Relaxed structures from a DFT study of SiCl adsorbed on Mo(110)

They can include metastable forms and reference structures, such as a clean host or a free molecule. Learned potentials proposed many of the starting structures, and made any amorphous part.

A slab (ClMo64Si), relaxed in rev-vdW-DF2 with the first 32 atoms held:
66
Lattice="10.9074 0 0 -3.6358 10.2836 0 0 0 22.5" pbc="T T F"
Mo 0 0 6
Mo 2.727 0 6
Mo 5.454 0 6
Mo 8.181 0 6
Mo -0.909 2.571 6
Mo 1.818 2.571 6
Mo 4.545 2.571 6
Mo 7.272 2.571 6
Mo -1.818 5.142 6
Mo 0.909 5.142 6
Mo 3.636 5.142 6
Mo 6.363 5.142 6
Mo -2.727 7.713 6
Mo 0 7.713 6
Mo 2.727 7.713 6
Mo 5.454 7.713 6
Mo 0.909 1.285 8.226
Mo 3.636 1.285 8.226
Mo 6.363 1.285 8.226
Mo 9.089 1.285 8.226
Mo 0 3.856 8.226
Mo 2.727 3.856 8.226
Mo 5.454 3.856 8.226
Mo 8.181 3.856 8.226
Mo -0.909 6.427 8.226
Mo 1.818 6.427 8.226
Mo 4.545 6.427 8.226
Mo 7.272 6.427 8.226
Mo -1.818 8.998 8.226
Mo 0.909 8.998 8.226
Mo 3.636 8.998 8.226
Mo 6.363 8.998 8.226
Mo 0.019 0.028 10.426
Mo 3.616 5.114 10.426
Mo 8.183 0.003 10.47
Mo 1.818 2.571 10.46
Mo 4.55 2.563 10.465
Mo 7.271 2.571 10.459
Mo 9.993 2.579 10.465
Mo 0.9 5.144 10.465
Mo 6.361 5.139 10.47
Mo 9.075 5.152 10.474
Mo -2.725 7.716 10.47
Mo 0 7.713 10.458
Mo 2.725 7.71 10.47
Mo 5.454 7.713 10.455
Mo -0.9 10.282 10.465
Mo 1.832 10.274 10.474
Mo 0.909 1.286 12.587
Mo 3.625 1.293 12.601
Mo 6.376 1.272 12.606
Mo 9.069 1.305 12.607
Mo 0.011 3.849 12.601
Mo 5.475 3.837 12.607
Mo 2.726 3.856 12.587
Mo 8.167 3.871 12.606
Mo -0.927 6.435 12.606
Mo 1.793 6.441 12.607
Mo 4.5 6.364 12.59
Mo -1.793 8.985 12.607
Mo 0.927 8.99 12.606
Mo 6.407 9.061 12.589
Mo 7.248 6.444 12.689
Mo 3.659 8.982 12.688
Si 5.452 7.714 14.404
Cl 5.445 7.72 16.477

A slab (ClMo64Si), relaxed in rev-vdW-DF2 with the first 32 atoms held:
66
Lattice="10.9074 0 0 -3.6358 10.2836 0 0 0 22.5" pbc="T T F"
Mo 0 0 6
Mo 2.727 0 6
Mo 5.454 0 6
Mo 8.181 0 6
Mo -0.909 2.571 6
Mo 1.818 2.571 6
Mo 4.545 2.571 6
Mo 7.272 2.571 6
Mo -1.818 5.142 6
Mo 0.909 5.142 6
Mo 3.636 5.142 6
Mo 6.363 5.142 6
Mo -2.727 7.713 6
Mo 0 7.713 6
Mo 2.727 7.713 6
Mo 5.454 7.713 6
Mo 0.909 1.285 8.226
Mo 3.636 1.285 8.226
Mo 6.363 1.285 8.226
Mo 9.089 1.285 8.226
Mo 0 3.856 8.226
Mo 2.727 3.856 8.226
Mo 5.454 3.856 8.226
Mo 8.181 3.856 8.226
Mo -0.909 6.427 8.226
Mo 1.818 6.427 8.226
Mo 4.545 6.427 8.226
Mo 7.272 6.427 8.226
Mo -1.818 8.998 8.226
Mo 0.909 8.998 8.226
Mo 3.636 8.998 8.226
Mo 6.363 8.998 8.226
Mo 7.269 2.581 10.449
Mo -1.796 5.164 10.439
Mo -0.017 7.709 10.45
Mo 5.454 7.714 10.445
Mo 8.164 0.007 10.489
Mo 10.89 0.008 10.467
Mo -0.906 2.574 10.464
Mo 1.821 2.569 10.451
Mo 4.552 2.565 10.476
Mo 0.92 5.14 10.468
Mo 3.651 5.133 10.461
Mo 6.369 5.148 10.46
Mo 2.725 7.71 10.479
Mo 8.172 7.721 10.464
Mo -0.917 10.282 10.462
Mo 1.809 10.266 10.462
Mo 0.885 1.292 12.605
Mo 3.55 1.337 12.601
Mo 0.033 3.847 12.601
Mo 2.74 3.854 12.611
Mo 8.227 3.925 12.59
Mo -0.907 6.431 12.58
Mo 1.821 6.403 12.582
Mo 4.557 6.406 12.603
Mo 7.249 6.459 12.593
Mo 3.727 8.909 12.637
Mo -1.792 9.001 12.611
Mo 0.842 9.026 12.619
Mo 6.348 9.021 12.608
Mo 6.3 1.229 12.679
Mo 9.073 1.322 12.671
Mo 5.481 3.821 12.677
Si 7.278 2.677 14.428
Cl 2.342 9.688 14.532

A slab (ClMo64Si), relaxed in rev-vdW-DF2 with the first 32 atoms held:
66
Lattice="10.9074 0 0 -3.6358 10.2836 0 0 0 22.5" pbc="T T F"
Mo 0 0 6
Mo 2.727 0 6
Mo 5.454 0 6
Mo 8.181 0 6
Mo -0.909 2.571 6
Mo 1.818 2.571 6
Mo 4.545 2.571 6
Mo 7.272 2.571 6
Mo -1.818 5.142 6
Mo 0.909 5.142 6
Mo 3.636 5.142 6
Mo 6.363 5.142 6
Mo -2.727 7.713 6
Mo 0 7.713 6
Mo 2.727 7.713 6
Mo 5.454 7.713 6
Mo 0.909 1.285 8.226
Mo 3.636 1.285 8.226
Mo 6.363 1.285 8.226
Mo 9.089 1.285 8.226
Mo 0 3.856 8.226
Mo 2.727 3.856 8.226
Mo 5.454 3.856 8.226
Mo 8.181 3.856 8.226
Mo -0.909 6.427 8.226
Mo 1.818 6.427 8.226
Mo 4.545 6.427 8.226
Mo 7.272 6.427 8.226
Mo -1.818 8.998 8.226
Mo 0.909 8.998 8.226
Mo 3.636 8.998 8.226
Mo 6.363 8.998 8.226
Mo 4.535 2.555 10.436
Mo 0.926 5.15 10.435
Mo -2.715 7.728 10.436
Mo 4.543 10.265 10.435
Mo 2.721 0.004 10.465
Mo 10.897 0.008 10.471
Mo 1.807 2.578 10.471
Mo 7.279 2.565 10.483
Mo 9.985 2.58 10.484
Mo -1.809 5.137 10.484
Mo 3.634 5.137 10.468
Mo 6.362 5.142 10.455
Mo 0.007 7.709 10.468
Mo 2.738 7.705 10.467
Mo 5.458 7.716 10.468
Mo 1.823 10.278 10.468
Mo 0.986 1.232 12.609
Mo 6.367 1.25 12.589
Mo 3.639 1.283 12.599
Mo 9.102 1.277 12.637
Mo 0.012 3.847 12.636
Mo 5.41 3.786 12.607
Mo 2.675 3.86 12.604
Mo -0.874 6.436 12.589
Mo 1.836 6.416 12.605
Mo 7.323 6.492 12.607
Mo -1.815 8.995 12.599
Mo 0.911 8.997 12.595
Mo 3.652 8.984 12.605
Mo 6.343 9.046 12.604
Mo 8.09 3.92 12.714
Mo 4.547 6.426 12.669
Si 6.278 5.202 14.401
Cl 9.498 2.925 14.545
